Relaxed crystal structures

Cs2AgIn3F12 (R-3m), relaxed in r2SCAN+rVV10:
{"group": "R-3m", "cell": {"a": 7.951, "c": 17.902}, "sites": [["Cs", "6c", 0, 0, 0.3835], ["Ag", "3a", 0, 0, 0], ["In", "9d", 0.5, 0, 0.5], ["F", "18h", 0.1315, 0.8685, 0.1669], ["F", "18h", 0.1661, 0.8339, 0.946]]}

Cs2TeO2F4 (C2/m), relaxed in r2SCAN+rVV10:
{"group": "C2/m", "cell": {"a": 10.884, "b": 6.223, "c": 4.956, "beta": 92.52}, "sites": [["Cs", "4i", 0.3239, 0, 0.6925], ["Te", "2a", 0, 0, 0], ["O", "4i", 0.1431, 0, 0.1968], ["F", "8j", 0.0655, 0.2268, 0.7756]]}

Cs2AgAl3F12 (R-3m), relaxed in r2SCAN+rVV10:
{"group": "R-3m", "cell": {"a": 7.007, "c": 18.275}, "sites": [["Cs", "6c", 0, 0, 0.3835], ["Ag", "3a", 0, 0, 0], ["Al", "9d", 0.5, 0, 0.5], ["F", "18h", 0.1252, 0.8748, 0.1639], ["F", "18h", 0.1615, 0.8385, 0.7371]]}

CsK2PdF5 (P4/mbm), relaxed in r2SCAN+rVV10:
{"group": "P4/mbm", "cell": {"a": 7.233, "c": 6.162}, "sites": [["Cs", "2a", 0, 0, 0], ["K", "4h", 0.1735, 0.6735, 0.5], ["Pd", "2d", 0, 0.5, 0], ["F", "2b", 0, 0, 0.5], ["F", "8k", 0.3666, 0.8666, 0.2281]]}

CsSb4O6I (P6/mmm), relaxed in r2SCAN+rVV10:
{"group": "P6/mmm", "cell": {"a": 5.781, "c": 9.625}, "sites": [["Cs", "1a", 0, 0, 0], ["Sb", "4h", "1/3", "2/3", 0.2907], ["O", "6i", 0.5, 0, 0.1805], ["I", "1b", 0, 0, 0.5]]}

Cs2TeO2F4 (I4/mmm), relaxed in r2SCAN+rVV10:
{"group": "I4/mmm", "cell": {"a": 6.192, "c": 9.77}, "sites": [["Cs", "4d", 0, 0.5, 0.25], ["Te", "2a", 0, 0, 0], ["O", "4e", 0, 0, 0.1844], ["F", "8h", 0.2222, 0.2222, 0]]}

Cs2TeO2F4 (I4/mmm), relaxed in r2SCAN:
{"group": "I4/mmm", "cell": {"a": 6.271, "c": 9.927}, "sites": [["Cs", "4d", 0, 0.5, 0.25], ["Te", "2a", 0, 0, 0], ["O", "4e", 0, 0, 0.1816], ["F", "8h", 0.2194, 0.2194, 0]]}
